Relaxed point defects in In3GaSe3 (Pnnm)

Each is one defect in a periodic cell, named by the atoms that it adds and removes. Nearby atoms may have rearranged, and its site needn't be the most stable one. Unless it was free, the lattice is the bulk crystal's, which may come from another functional.

One interstitial In atom (Ga12In37Se36, charge +1), loosely relaxed in r2SCAN+rVV10:
85
Lattice="0 0 -11.9331 0 -12.2291 0 -15.2217 0 0" pbc="T T T"
Se -3.441 -10.727 -11.882
Se -8.46 -10.363 -11.916
Se -13.772 -10.318 -11.867
In -4.198 -8.221 -11.895
Ga -14.647 -7.988 -11.872
In -12.654 -6.295 -11.873
In -2.634 -5.924 -11.873
Ga -0.629 -4.248 -11.908
In -10.868 -4.14 -11.898
Se -1.546 -1.952 -11.903
Se -6.727 -1.926 -11.927
Se -11.701 -1.641 -11.907
In -8.657 -7.427 -11.84
Se -14.331 -4.242 -9.956
In -14.081 -1.262 -9.991
In -4.931 -12.04 -9.909
In -1.098 -11.06 -9.913
Ga -6.972 -10.422 -9.921
In -11.928 -10.255 -9.91
Se -6.025 -8.092 -9.911
Se -0.955 -8.021 -9.917
Se -11.131 -7.751 -9.94
Se -4.2 -4.586 -9.901
Se -9.106 -4.206 -9.871
In -3.35 -2.097 -9.918
Ga -8.208 -1.873 -9.923
In -10.285 -0.286 -9.945
In -8.709 -7.507 -8.364
In -4.136 -8.233 -7.99
Ga -14.664 -7.984 -7.951
In -2.628 -5.896 -7.958
Ga -0.58 -4.278 -7.951
In -11.062 -4.076 -8.001
Se -1.489 -1.962 -7.97
Se -11.792 -1.551 -7.962
Se -3.44 -10.757 -7.948
Se -13.759 -10.315 -7.939
Se -8.463 -10.34 -7.908
In -12.575 -6.42 -7.927
In -6.4 -4.768 -7.87
Se -6.727 -1.874 -7.909
In -1.079 -11.019 -5.972
Se -0.945 -8.023 -5.961
Se -14.304 -4.27 -5.969
In -14.126 -1.268 -5.974
In -10.366 -0.21 -5.953
In -4.894 -12.021 -5.911
Ga -6.962 -10.409 -5.914
In -11.986 -10.165 -5.93
Se -5.83 -8.195 -5.936
Se -11.148 -7.682 -5.943
Se -4.055 -4.552 -5.923
Se -9.377 -3.971 -5.933
In -3.239 -2.046 -5.941
Ga -8.244 -1.729 -5.942
In -8.14 -6.464 -5.675
Se -13.812 -10.335 -3.957
Ga -14.681 -7.988 -3.959
In -12.623 -6.397 -4.017
Ga -0.549 -4.286 -3.952
Se -6.739 -1.868 -3.97
Se -3.363 -10.756 -3.939
Se -8.457 -10.334 -3.906
In -4.081 -8.244 -3.933
In -2.587 -5.905 -3.942
In -6.294 -4.708 -3.937
In -11.101 -4.06 -3.885
Se -1.435 -1.958 -3.944
Se -11.821 -1.536 -3.934
In -8.755 -7.576 -3.07
In -4.872 -12.023 -1.95
In -12.017 -10.275 -1.956
Se -5.921 -8.12 -1.988
Se -11.341 -7.739 -1.963
Se -4.141 -4.568 -1.99
Se -9.15 -4.197 -2.017
In -3.292 -2.075 -1.995
Ga -8.242 -1.868 -1.963
In -10.298 -0.254 -1.967
In -1.07 -11.029 -1.913
Ga -6.92 -10.426 -1.944
Se -0.908 -8.014 -1.929
Se -14.318 -4.265 -1.929
In -14.095 -1.285 -1.909
In -6.52 -4.896 -0.01

One interstitial In atom (Ga12In37Se36, charge +3), relaxed in r2SCAN+rVV10:
85
Lattice="0 0 -11.9331 0 -12.2291 0 -15.2217 0 0" pbc="T T T"
Se -3.628 -10.567 -11.905
Se -8.534 -10.389 -11.895
Se -13.602 -10.262 -11.895
In -4.567 -8.097 -11.91
Ga -14.533 -7.986 -11.883
In -12.612 -6.195 -11.883
In -6.521 -4.892 -11.925
Ga -0.688 -4.306 -11.903
In -10.663 -4.192 -11.888
Se -1.624 -2.033 -11.912
Se -6.693 -1.911 -11.905
Se -11.605 -1.724 -11.905
In -8.712 -7.409 -11.845
In -1.13 -11.022 -10.068
In -14.078 -1.267 -10.058
Se -0.917 -8.006 -9.987
Se -14.322 -4.273 -10.004
In -4.935 -11.952 -9.902
Ga -7.034 -10.399 -9.918
In -11.877 -10.273 -9.859
Se -4.217 -4.543 -9.86
In -3.365 -2.033 -9.886
Ga -8.19 -1.89 -9.92
In -10.295 -0.344 -9.916
Se -6.21 -8.038 -9.807
Se -10.996 -7.769 -9.815
Se -8.992 -4.259 -9.799
Se -3.366 -10.705 -7.974
Se -13.852 -10.336 -7.991
In -4.159 -8.218 -8.039
In -2.572 -5.927 -8.008
Ga -0.544 -4.293 -7.959
In -11.045 -4.098 -8.036
Se -1.394 -1.953 -8.015
Se -11.846 -1.611 -7.969
Se -8.509 -10.433 -7.868
Ga -14.697 -7.996 -7.948
In -12.66 -6.369 -7.933
In -6.093 -4.516 -7.881
Se -6.715 -1.838 -7.877
In -9.173 -7.774 -7.789
In -7.604 -6.131 -6.035
In -14.156 -1.298 -5.952
In -4.796 -12 -5.918
In -1.074 -10.983 -5.901
Ga -6.953 -10.514 -5.919
In -12.152 -10.317 -5.924
Se -5.806 -8.291 -5.948
Se -0.933 -7.998 -5.912
Se -11.318 -7.808 -5.909
Se -3.903 -4.471 -5.95
Se -14.294 -4.291 -5.945
Se -9.425 -3.999 -5.926
In -3.069 -1.958 -5.938
Ga -8.283 -1.778 -5.927
In -10.433 -0.282 -5.942
In -6.11 -4.588 -4.05
Se -8.525 -10.422 -3.991
Se -6.713 -1.879 -4
Se -3.393 -10.671 -3.893
Ga -14.671 -7.995 -3.906
In -9.004 -7.668 -3.929
In -2.569 -5.929 -3.893
Ga -0.533 -4.299 -3.916
Se -1.381 -1.961 -3.866
Se -11.857 -1.588 -3.891
Se -13.823 -10.335 -3.844
In -4.204 -8.186 -3.833
In -12.634 -6.37 -3.834
In -11.058 -4.074 -3.826
Se -6.257 -8.025 -2.066
Se -9.01 -4.26 -2.058
In -4.942 -11.952 -1.955
Ga -7.047 -10.408 -1.962
In -11.842 -10.247 -1.979
Se -11.005 -7.737 -1.988
Se -4.23 -4.535 -2.03
In -3.365 -2.03 -2.007
Ga -8.185 -1.897 -1.957
In -10.284 -0.34 -1.968
Se -0.9 -8.015 -1.857
Se -14.312 -4.291 -1.876
In -1.159 -11.032 -1.807
In -14.093 -1.268 -1.799
In -2.593 -6.116 -0.014

One interstitial In atom (Ga12In37Se36, charge -1), relaxed in r2SCAN+rVV10:
85
Lattice="0 0 -11.9331 0 -12.2291 0 -15.2217 0 0" pbc="T T T"
Se -3.522 -10.593 -11.917
Se -8.595 -10.382 -11.918
Se -13.949 -10.31 -11.89
In -4.378 -8.09 -11.915
Ga -14.768 -7.959 -11.926
In -6.467 -4.885 -11.91
Ga -0.548 -4.301 -11.91
Se -1.418 -1.943 -11.924
Se -11.743 -1.718 -11.902
In -12.681 -6.363 -11.841
In -2.613 -5.909 -11.813
In -4.983 -11.964 -9.971
In -1.193 -11.039 -9.954
In -12.029 -10.296 -9.966
Se -11.177 -7.79 -9.958
Se -9.026 -4.231 -9.952
Ga -8.191 -1.869 -9.968
Ga -7.104 -10.406 -9.924
Se -6.262 -8.047 -9.931
Se -1.071 -7.986 -9.931
Se -4.131 -4.485 -9.92
Se -14.205 -4.278 -9.945
In -3.276 -1.984 -9.928
In -14.091 -1.239 -9.933
In -10.31 -0.307 -9.925
Se -3.562 -10.565 -7.984
Se -13.879 -10.332 -7.964
In -4.414 -8.065 -7.958
Ga -14.738 -7.976 -7.967
In -8.823 -7.379 -7.99
In -12.676 -6.358 -8.045
In -2.624 -5.896 -8.024
Ga -0.529 -4.312 -7.966
In -10.899 -4.182 -7.968
Se -1.356 -1.961 -8.006
Se -6.7 -1.873 -7.971
Se -11.778 -1.688 -7.982
Se -8.628 -10.387 -7.936
In -6.482 -4.897 -7.876
Ga -8.292 -1.815 -6.075
In -4.95 -11.975 -6.032
In -1.203 -11.003 -6.036
Ga -7.049 -10.416 -6.015
In -12.094 -10.31 -5.981
Se -1.018 -7.999 -5.96
Se -11.321 -7.782 -6.02
Se -3.991 -4.435 -5.999
Se -14.264 -4.288 -5.977
In -3.159 -1.911 -5.998
In -14.125 -1.267 -5.968
In -10.407 -0.309 -5.998
Se -6.226 -8.038 -5.916
Se -9.084 -4.197 -5.949
Se -3.548 -10.615 -3.996
Se -13.917 -10.352 -3.978
In -9.469 -8.158 -4.019
In -4.327 -8.109 -3.984
Ga -14.747 -7.992 -3.971
In -12.698 -6.367 -3.963
In -7.585 -6.095 -3.999
In -2.6 -5.896 -3.972
Ga -0.552 -4.269 -3.981
In -10.964 -4.158 -3.969
Se -1.376 -1.91 -3.974
Se -11.76 -1.653 -3.972
Se -6.869 -1.457 -4.043
Se -8.501 -10.699 -3.928
In -5.77 -3.964 -3.897
In -4.913 -11.945 -1.977
In -1.178 -11.006 -1.999
In -12.141 -10.363 -1.955
Se -6.202 -8.04 -1.999
Se -1.037 -7.977 -1.978
Se -11.298 -7.849 -1.954
Se -14.274 -4.274 -1.993
Se -9.059 -4.22 -2.047
In -3.211 -1.95 -1.975
Ga -7.026 -10.416 -1.907
Se -3.938 -4.5 -1.897
Ga -8.261 -1.835 -1.946
In -14.103 -1.274 -1.927
In -10.375 -0.309 -1.931
In -8.82 -7.374 -0.054
In -10.866 -4.211 0
Se -6.68 -1.873 -0.036

One interstitial In atom (Ga12In37Se36, charge -3), loosely relaxed in r2SCAN+rVV10:
85
Lattice="0 0 -11.9331 0 -12.2291 0 -15.2217 0 0" pbc="T T T"
Se -13.702 -10.288 -11.904
Se -3.183 -10.262 -11.879
Ga -14.582 -7.969 -11.925
In -2.781 -5.604 -11.906
Ga -0.564 -4.224 -11.921
In -10.998 -4.096 -11.887
Se -11.791 -1.615 -11.885
Ga -7.139 -10.393 -9.979
In -11.858 -10.201 -9.957
Se -6.192 -8.058 -9.967
Se -11.008 -7.709 -9.996
Se -9.128 -4.333 -9.953
In -4.95 -11.879 -9.859
In -1.166 -10.795 -9.94
Se -0.837 -7.902 -9.946
Se -4.263 -4.289 -9.943
Se -14.344 -4.233 -9.909
Ga -8.363 -1.986 -9.939
In -3.214 -1.847 -9.948
In -14.323 -1.124 -9.875
In -10.311 -0.269 -9.948
Se -8.691 -10.398 -8.054
Se -13.668 -10.254 -7.982
Se -3.238 -10.24 -8.035
Ga -14.566 -7.929 -7.994
In -4.364 -7.917 -7.971
In -8.766 -7.491 -7.966
In -12.507 -6.381 -8.002
In -10.933 -4.122 -7.968
Se -11.712 -1.641 -7.97
In -2.822 -5.613 -7.944
In -6.557 -5.052 -7.872
Ga -0.62 -4.219 -7.934
Se -6.933 -2.171 -7.91
Se -1.53 -1.905 -7.848
In -5.133 -0.01 -7.031
In -1.182 -10.822 -6.117
Ga -6.955 -10.524 -6.068
In -14.262 -1.101 -6.074
In -11.923 -10.238 -5.965
Se -0.832 -7.91 -6.035
Se -11.057 -7.752 -5.972
Se -14.253 -4.306 -6.035
Se -6.071 -8.153 -5.922
Se -9.247 -4.322 -5.905
Se -4.198 -4.329 -5.915
Ga -8.382 -2.01 -5.91
In -10.369 -0.337 -5.927
In -3.325 -1.791 -5.564
In -5.073 -12.056 -3.983
Se -8.443 -10.496 -3.987
Se -13.758 -10.33 -3.991
Se -2.946 -10.232 -4.045
Ga -14.643 -7.998 -4.004
In -4.186 -7.956 -3.982
In -8.674 -7.522 -3.981
In -12.567 -6.454 -4.02
In -2.686 -5.593 -3.968
Ga -0.428 -4.235 -3.97
In -11.121 -4.098 -3.974
Se -6.887 -2.202 -3.951
Se -11.889 -1.606 -3.976
In -6.427 -5.07 -3.909
Se -0.958 -1.845 -3.941
In -3.249 -1.71 -2.307
Ga -6.884 -10.631 -2.011
In -11.954 -10.241 -1.996
Se -6.022 -8.258 -2.033
Se -0.841 -7.931 -1.976
Se -11.098 -7.749 -2.028
Se -9.302 -4.298 -2.016
Se -4.098 -4.252 -1.997
Ga -8.408 -1.998 -2.01
In -10.412 -0.343 -1.993
In -1.246 -10.819 -1.93
Se -14.231 -4.339 -1.92
In -14.298 -1.023 -1.874
In -5.102 -0.055 -0.792
In -8.736 -7.498 -0.103
In -6.483 -5.045 -0.136
Se -8.618 -10.408 -0.005
In -4.315 -7.937 0.001
In -12.553 -6.378 -0.043
Se -6.938 -2.187 -0.036
Se -1.427 -1.89 -0.048

One interstitial In atom (Ga12In37Se36, charge +2, atomic moments summing to 0.6 μB), loosely relaxed in r2SCAN+rVV10:
85
Lattice="0 0 -11.9331 0 -12.2291 0 -15.2217 0 0" pbc="T T T"
Se -3.583 -10.593 -11.892
Se -8.52 -10.382 -11.888
Se -13.645 -10.287 -11.889
In -4.505 -8.12 -11.893
Ga -14.553 -7.994 -11.886
In -8.708 -7.404 -11.895
In -12.606 -6.236 -11.904
In -2.616 -6.057 -11.924
In -6.51 -4.881 -11.893
Ga -0.675 -4.295 -11.906
In -10.716 -4.174 -11.895
Se -1.58 -2.001 -11.911
Se -6.703 -1.905 -11.906
Se -11.64 -1.701 -11.908
In -14.098 -1.272 -10.059
In -1.119 -11.017 -10.025
Se -0.916 -8.003 -9.971
Se -14.326 -4.275 -9.992
In -4.926 -11.97 -9.897
Ga -7.018 -10.403 -9.908
In -11.896 -10.272 -9.869
Se -11.044 -7.772 -9.868
Se -4.157 -4.543 -9.868
In -3.333 -2.035 -9.894
Ga -8.204 -1.886 -9.92
In -10.299 -0.328 -9.927
Se -6.189 -8.042 -9.809
Se -9.03 -4.247 -9.816
Se -3.372 -10.715 -7.965
Se -13.83 -10.335 -7.97
In -4.16 -8.217 -8.012
In -9.031 -7.719 -7.951
In -12.626 -6.394 -7.952
In -2.594 -5.911 -7.951
In -6.182 -4.551 -7.956
Ga -0.548 -4.295 -7.956
In -11.057 -4.086 -8.015
Se -1.403 -1.955 -7.99
Se -11.855 -1.59 -7.979
Se -8.491 -10.448 -7.865
Ga -14.688 -7.995 -7.946
Se -6.732 -1.831 -7.882
In -7.615 -6.142 -6.004
In -4.8 -12.011 -5.91
In -1.072 -10.995 -5.904
Ga -6.938 -10.51 -5.916
In -12.105 -10.274 -5.922
Se -5.817 -8.279 -5.935
Se -0.927 -8 -5.915
Se -11.24 -7.785 -5.935
Se -3.983 -4.507 -5.933
Se -14.295 -4.286 -5.944
Se -9.412 -4.009 -5.933
In -3.122 -2.015 -5.939
Ga -8.29 -1.778 -5.929
In -14.154 -1.293 -5.949
In -10.429 -0.279 -5.948
Se -8.503 -10.436 -3.98
Se -6.728 -1.86 -4
Se -3.376 -10.694 -3.883
Se -13.816 -10.334 -3.868
Ga -14.672 -7.993 -3.905
In -8.982 -7.672 -3.9
In -12.621 -6.383 -3.905
In -2.606 -5.896 -3.905
In -6.254 -4.633 -3.902
Ga -0.54 -4.3 -3.92
Se -1.403 -1.961 -3.888
Se -11.851 -1.578 -3.892
In -4.178 -8.199 -3.849
In -11.056 -4.075 -3.848
Ga -7.031 -10.403 -1.951
In -11.879 -10.25 -1.968
Se -6.196 -8.042 -2.04
Se -11.066 -7.741 -1.99
Se -4.184 -4.528 -1.99
Se -9.028 -4.25 -2.05
In -3.343 -2.028 -1.99
Ga -8.196 -1.887 -1.961
In -10.291 -0.321 -1.965
In -4.933 -11.96 -1.941
Se -0.902 -8.013 -1.871
Se -14.31 -4.292 -1.892
In -1.131 -11.026 -1.809
In -14.102 -1.276 -1.833

One interstitial Ga atom (Ga13In36Se36, charge +1), relaxed in r2SCAN+rVV10:
85
Lattice="0 0 -11.9331 0 -12.2291 0 -15.2217 0 0" pbc="T T T"
Se -8.504 -10.347 -11.889
Ga -14.596 -7.973 -11.927
In -8.694 -7.344 -11.857
In -12.512 -6.399 -11.927
In -2.699 -5.834 -11.927
In -6.5 -4.856 -11.882
Se -6.7 -1.865 -11.906
In -1.105 -10.958 -9.96
Se -4.106 -4.477 -9.951
Se -14.345 -4.242 -9.952
In -3.221 -1.993 -9.972
Ga -8.244 -1.854 -9.954
In -10.269 -0.192 -9.971
In -4.955 -12.039 -9.917
Ga -6.98 -10.383 -9.936
In -11.978 -10.222 -9.92
Se -6.081 -8.068 -9.946
Se -0.876 -7.984 -9.938
Se -11.1 -7.736 -9.942
Se -9.161 -4.159 -9.946
In -14.128 -1.259 -9.937
Se -8.524 -10.364 -7.983
In -4.294 -8.122 -7.956
Ga -14.599 -7.97 -7.953
In -8.711 -7.366 -7.999
In -12.519 -6.39 -7.966
In -2.709 -5.827 -7.967
In -6.519 -4.881 -8.047
Ga -0.623 -4.255 -7.962
Se -6.718 -1.883 -8.006
Se -3.453 -10.616 -7.933
Se -13.738 -10.315 -7.894
In -10.932 -4.094 -7.936
Se -1.492 -1.916 -7.929
Se -11.747 -1.593 -7.936
In -1.225 -10.807 -6.079
In -3.449 -2.06 -6.062
In -4.969 -11.957 -5.965
Ga -7.051 -10.391 -5.982
In -11.797 -10.171 -6.006
Se -6.153 -8.058 -6.002
Se -11.015 -7.669 -5.999
Se -4.242 -4.562 -6.006
Se -9.062 -4.181 -5.995
Ga -8.177 -1.846 -5.988
In -13.953 -1.432 -6.023
In -10.233 -0.246 -5.998
Se -0.856 -7.976 -5.928
Se -14.358 -4.262 -5.95
Ga -0.043 -12.219 -3.975
Se -3.538 -10.639 -3.977
Se -8.532 -10.354 -3.972
In -4.391 -8.159 -3.989
Ga -14.558 -7.891 -3.966
In -8.686 -7.365 -3.978
In -12.446 -6.358 -3.97
In -2.781 -5.877 -3.988
In -6.538 -4.863 -3.982
Ga -0.668 -4.346 -3.99
In -10.816 -4.09 -3.971
Se -1.752 -2.105 -4.014
Se -6.691 -1.872 -3.99
Se -11.659 -1.603 -3.98
Se -13.477 -10.134 -3.945
In -4.978 -11.97 -1.972
Ga -7.043 -10.381 -1.974
Se -6.157 -8.045 -1.973
Se -0.863 -7.978 -2.004
Se -10.982 -7.669 -1.954
Se -4.21 -4.557 -1.962
Se -14.364 -4.257 -2.033
Ga -8.168 -1.84 -1.978
In -13.95 -1.436 -1.951
In -10.237 -0.255 -1.982
In -1.237 -10.814 -1.859
In -11.777 -10.169 -1.903
Se -9.066 -4.172 -1.95
In -3.426 -2.054 -1.946
Se -1.472 -1.909 -0.072
Se -3.5 -10.624 -0.014
Se -13.717 -10.31 -0.023
In -4.303 -8.12 -0.018
Ga -0.62 -4.253 -0.005
In -10.941 -4.095 -0.009
Se -11.787 -1.603 -0.033

One interstitial Ga atom (Ga13In36Se36, charge +3), loosely relaxed in r2SCAN+rVV10:
85
Lattice="0 0 -11.9331 0 -12.2291 0 -15.2217 0 0" pbc="T T T"
Se -3.525 -10.575 -11.92
Se -8.555 -10.382 -11.926
Se -13.753 -10.314 -11.884
In -4.392 -8.095 -11.903
In -8.757 -7.396 -11.913
In -6.449 -4.89 -11.915
In -10.832 -4.172 -11.913
Se -1.441 -1.972 -11.892
Se -11.729 -1.705 -11.891
In -12.608 -6.322 -11.817
In -2.604 -5.951 -11.813
In -4.936 -11.951 -9.937
In -1.176 -10.995 -9.945
Ga -7.056 -10.428 -9.937
In -11.892 -10.265 -9.923
Se -6.206 -8.058 -9.933
Se -0.912 -7.964 -9.926
Se -11.099 -7.751 -9.929
Se -4.12 -4.514 -9.932
Se -14.277 -4.315 -9.932
Se -9.027 -4.234 -9.931
In -3.31 -2.007 -9.942
Ga -8.177 -1.868 -9.935
In -14.072 -1.25 -9.927
In -10.294 -0.338 -9.932
In -12.627 -6.305 -8.058
Se -3.523 -10.581 -7.963
Se -13.756 -10.305 -7.967
In -4.381 -8.098 -7.971
In -2.617 -5.933 -8.03
In -6.454 -4.891 -7.962
Se -1.449 -1.968 -7.983
Se -11.726 -1.718 -7.959
Se -8.545 -10.376 -7.935
Ga -14.627 -7.989 -7.914
In -8.76 -7.4 -7.94
Ga -0.58 -4.293 -7.931
In -10.824 -4.184 -7.946
Se -6.686 -1.905 -7.938
In -4.906 -11.909 -5.96
In -1.113 -11.004 -6.016
Ga -7.036 -10.383 -5.991
Se -0.922 -8.013 -5.958
Se -14.297 -4.268 -5.97
Ga -8.229 -1.885 -6.015
In -3.207 -1.907 -5.968
In -14.097 -1.293 -5.994
In -10.366 -0.393 -5.964
In -12.022 -10.385 -5.94
Se -6.124 -8.04 -5.898
Se -11.062 -7.9 -5.875
Se -4.066 -4.425 -5.933
Se -9.082 -4.246 -5.908
Se -3.43 -10.627 -3.975
Se -13.836 -10.364 -3.959
Se -8.567 -10.422 -3.966
Ga -9.53 -8.126 -3.965
In -4.226 -8.147 -3.964
Ga -14.662 -8.019 -3.967
In -12.635 -6.387 -3.975
In -7.657 -6.343 -3.974
In -2.569 -5.895 -3.961
In -5.847 -4.271 -3.96
Ga -0.554 -4.252 -3.971
In -10.95 -4.166 -3.964
Se -1.398 -1.911 -3.975
Se -6.737 -1.785 -3.966
Se -11.795 -1.699 -3.96
Se -11.073 -7.897 -2.061
In -4.899 -11.908 -1.981
In -12.024 -10.388 -1.979
Se -6.126 -8.049 -2.035
Se -0.91 -8.006 -1.959
Se -4.068 -4.417 -1.992
Se -14.298 -4.265 -1.975
Se -9.09 -4.25 -2.018
In -3.194 -1.9 -1.976
In -10.365 -0.389 -1.969
In -1.122 -10.991 -1.928
Ga -7.04 -10.393 -1.937
Ga -8.233 -1.888 -1.916
In -14.109 -1.285 -1.933
Ga -14.62 -7.994 0
Ga -0.577 -4.298 -0.004
Se -6.686 -1.91 -0.002

One interstitial Ga atom (Ga13In36Se36, charge -1), relaxed in r2SCAN+rVV10:
85
Lattice="0 0 -11.9331 0 -12.2291 0 -15.2217 0 0" pbc="T T T"
Se -3.647 -10.635 -11.922
Se -13.529 -10.247 -11.888
Ga -14.59 -7.975 -11.931
In -12.545 -6.345 -11.908
In -2.705 -5.902 -11.926
In -6.491 -4.87 -11.922
Se -11.719 -1.57 -11.93
Ga -7.093 -10.401 -9.954
In -11.653 -10.096 -9.971
Se -6.225 -8.044 -9.961
Se -14.362 -4.226 -9.962
In -14.122 -1.212 -9.998
In -5.027 -11.982 -9.945
In -1.002 -10.977 -9.932
Se -0.863 -8.035 -9.942
Se -10.97 -7.564 -9.925
Se -4.149 -4.514 -9.942
Se -9.121 -4.195 -9.942
In -3.357 -1.997 -9.94
Ga -8.201 -1.881 -9.946
In -10.222 -0.237 -9.938
Se -3.703 -10.62 -7.968
Se -13.48 -10.233 -7.987
In -4.419 -8.112 -7.973
Ga -14.571 -7.974 -7.972
In -2.702 -5.895 -7.962
In -6.496 -4.858 -7.954
Ga -0.637 -4.288 -7.969
In -10.947 -4.044 -7.959
Se -6.71 -1.896 -7.954
Se -11.759 -1.548 -7.965
Se -8.569 -10.348 -7.936
In -8.683 -7.315 -7.903
In -12.539 -6.334 -7.93
Se -1.554 -1.971 -7.942
In -0.979 -11.016 -6.817
In -5.009 -11.972 -5.958
Ga -7.073 -10.389 -5.957
In -11.765 -10.139 -5.956
Se -0.865 -8.115 -6.003
Se -6.189 -8.041 -5.952
Se -4.164 -4.583 -5.962
Se -14.344 -4.249 -5.986
Se -9.133 -4.181 -5.973
In -3.431 -2.052 -6
Ga -8.216 -1.863 -5.965
In -10.253 -0.239 -5.982
Se -11.036 -7.617 -5.943
In -14.068 -1.275 -5.92
Ga -0.963 -11.588 -4.056
Se -3.6 -10.695 -3.982
Se -13.552 -10.257 -3.959
Se -8.578 -10.322 -3.971
In -4.329 -8.183 -4.003
Ga -14.631 -8.012 -3.987
In -8.732 -7.337 -3.959
In -2.678 -5.929 -3.969
In -6.537 -4.898 -3.974
Ga -0.603 -4.348 -3.989
In -10.955 -4.097 -3.981
Se -1.657 -2.05 -3.977
Se -6.713 -1.903 -3.993
Se -11.73 -1.582 -3.981
In -12.577 -6.381 -3.948
In -4.991 -11.953 -1.986
Ga -7.071 -10.393 -2.002
In -11.768 -10.157 -1.963
Se -6.157 -8.052 -2.025
Se -0.884 -8.079 -1.969
Se -11.052 -7.631 -1.975
Se -4.171 -4.587 -2.002
Se -14.346 -4.255 -1.997
Se -9.129 -4.182 -1.998
In -3.444 -2.053 -1.962
Ga -8.197 -1.864 -1.993
In -14.071 -1.265 -1.962
In -10.247 -0.255 -2.001
In -0.944 -11.07 -1.231
Se -8.574 -10.33 -0.017
In -4.399 -8.133 -0.009
In -8.699 -7.315 -0.022
Ga -0.641 -4.3 -0.009
In -10.929 -4.07 -0.003
Se -1.579 -1.987 -0.021
Se -6.705 -1.912 -0.005

One interstitial Ga atom (Ga13In36Se36, charge -3), loosely relaxed in r2SCAN+rVV10:
85
Lattice="0 0 -11.9331 0 -12.2291 0 -15.2217 0 0" pbc="T T T"
In -12.585 -6.408 -11.874
In -2.645 -5.811 -11.901
In -10.92 -4.154 -11.923
Se -11.779 -1.658 -11.931
In -4.455 -7.939 -11.829
In -8.721 -7.336 -11.797
In -6.452 -4.685 -11.717
In -4.914 -11.891 -10.052
In -1.227 -10.965 -10.054
In -11.965 -10.274 -9.996
Ga -7.021 -10.349 -9.983
Se -0.952 -7.996 -9.952
In -3.235 -1.907 -10.01
Ga -8.195 -1.824 -9.957
In -10.281 -0.264 -9.969
Se -11.222 -7.78 -9.916
Se -4.022 -4.404 -9.917
Se -14.269 -4.247 -9.946
Se -9.113 -4.143 -9.937
In -14.112 -1.265 -9.914
Se -6.026 -8.074 -9.65
Se -8.614 -10.444 -8.065
Se -3.464 -10.714 -8.029
Se -13.784 -10.341 -8.026
Ga -14.634 -8.004 -7.994
In -8.761 -7.325 -8.037
In -2.634 -5.959 -8.028
Ga -0.602 -4.287 -7.956
In -10.922 -4.151 -7.966
Se -6.677 -1.885 -7.99
Se -1.49 -1.913 -7.958
Se -11.721 -1.647 -7.995
In -12.587 -6.398 -7.931
In -6.369 -4.875 -7.932
In -4.273 -8.209 -7.438
In -1.069 -11.152 -6.097
In -4.954 -11.879 -5.957
Ga -7.227 -10.398 -5.992
In -11.962 -10.302 -6.032
Se -0.856 -8.021 -5.965
Se -11.148 -7.783 -5.971
Se -4.064 -4.538 -5.951
Se -9.088 -4.259 -5.994
Se -14.25 -4.232 -5.994
In -3.376 -2.007 -5.985
Ga -8.199 -1.916 -6.011
In -14.021 -1.3 -5.997
In -10.271 -0.312 -5.959
Se -6.871 -7.961 -5.834
In -3.617 -8.317 -4.674
Se -8.874 -10.657 -4.11
Se -1.42 -1.902 -4.057
Se -3.167 -10.904 -4.018
Se -13.763 -10.332 -3.99
Ga -14.638 -7.995 -3.959
In -10.85 -4.196 -3.967
Ga -0.56 -4.247 -4.007
Se -6.737 -1.864 -4.002
Se -11.708 -1.693 -3.995
In -8.908 -7.318 -3.901
In -12.534 -6.447 -3.924
In -2.614 -5.858 -3.853
In -6.389 -4.919 -3.922
Ga -5.857 -8.651 -3.447
Ga -7.137 -10.41 -2.308
In -5.049 -12.032 -2.02
In -11.976 -10.28 -1.982
Se -0.928 -8.023 -1.987
Se -4.07 -4.429 -1.972
Se -14.237 -4.251 -2.004
In -3.2 -1.937 -2.016
Ga -8.221 -1.824 -2.005
In -14.08 -1.289 -2.035
In -10.334 -0.307 -1.999
In -1.138 -11.036 -1.913
Se -11.168 -7.789 -1.891
Se -9.071 -4.173 -1.946
Se -6.373 -7.131 -1.599
Se -3.65 -10.443 -0.132
Se -8.422 -10.259 -0.124
Se -13.799 -10.338 -0.014
Ga -14.663 -7.985 -0.001
Ga -0.515 -4.281 -0.016
Se -1.353 -1.927 -0.021
Se -6.711 -1.751 -0.041
